Relaxed surfaces of Ni6SbGaGe2 (Cmcm)

Miller indices refer to the conventional cell with roughly a = 12.8 Å, b = 11.4 Å, c = 7.3 Å. A slab's termination, or an adsorbate's site, needn't be the most stable one. Unless it was free, the lattice is the bulk crystal's, which may come from another functional.

A (100) slab with Cl added as an adsorbate (ClGa8Ge16Ni48Sb8), relaxed in RPBE with the first 40 atoms held:
81
Lattice="7.4682 0 0 0 11.5496 0 0 0 25.4985" pbc="T T F"
Sb 5.601 1.753 5.535
Sb 1.867 9.797 5.535
Sb 1.867 4.729 5.59
Sb 5.601 6.82 5.59
Ni 0 0 5.95
Ni 3.734 0 5.95
Ni 0.516 2.635 6.172
Ni 3.218 2.635 6.172
Ni 5.601 4.27 6.155
Ni 1.867 7.279 6.155
Ni 4.25 8.914 6.172
Ni 6.952 8.914 6.172
Ga 1.867 0.787 7.317
Ga 5.601 10.763 7.317
Ge 3.96 4.097 7.824
Ge 7.242 4.097 7.824
Ge 0.226 7.452 7.824
Ge 3.508 7.452 7.824
Ni 4.272 1.312 8.121
Ni 6.93 1.312 8.121
Ni 0.538 10.238 8.121
Ni 3.196 10.238 8.121
Ni 1.867 5.664 8.236
Ni 5.601 5.885 8.236
Ni 1.867 2.944 8.49
Ni 5.601 8.606 8.49
Ni 5.601 2.755 9.766
Ni 1.867 8.795 9.766
Ni 1.867 0.098 9.853
Ni 5.601 11.451 9.853
Ni 0.461 4.465 10.022
Ni 3.273 4.465 10.022
Ni 4.195 7.084 10.022
Ni 7.007 7.084 10.022
Ge 0.364 1.928 10.263
Ge 3.37 1.928 10.263
Ge 4.098 9.621 10.263
Ge 7.104 9.621 10.263
Ga 5.601 4.972 10.742
Ga 1.867 6.578 10.742
Ni 5.609 10.104 12.232
Sb 1.882 10.514 12.15
Sb 5.589 1.02 12.253
Ni 1.852 1.447 12.277
Ni 4.223 3.113 12.268
Ni 6.965 3.114 12.273
Sb 1.86 4.03 12.26
Ni 0.006 5.784 12.291
Ni 3.733 5.776 12.257
Sb 5.603 7.525 12.294
Ni 0.511 8.412 12.28
Ni 3.216 8.403 12.264
Ga 5.609 4.929 13.792
Ga 1.859 6.55 13.913
Ge 4.019 9.706 14.202
Ge 7.242 9.743 14.181
Ge 0.352 1.862 14.261
Ge 3.318 1.885 14.28
Ni 3.263 4.426 14.452
Ni 0.488 4.496 14.52
Ni 4.191 7.137 14.46
Ni 5.57 2.641 14.648
Ni 6.986 7.086 14.563
Ni 1.858 11.473 14.556
Ni 5.622 11.446 14.651
Ni 1.895 8.725 14.962
Ni 5.658 8.914 15.954
Ni 1.78 2.957 16.071
Ni 5.342 5.651 16.134
Ni 7.035 1.405 16.44
Ni 2.55 5.845 16.374
Ni 0.392 10.392 16.418
Ni 3.372 10.352 16.417
Ni 4.142 1.404 16.451
Ge 6.914 3.811 16.581
Ge 0.288 7.997 16.629
Ge 3.966 3.807 16.712
Ge 3.665 7.908 16.669
Ga 1.868 0.675 17.044
Ga 5.603 11.115 17.151
Cl 1.226 6.403 18.25
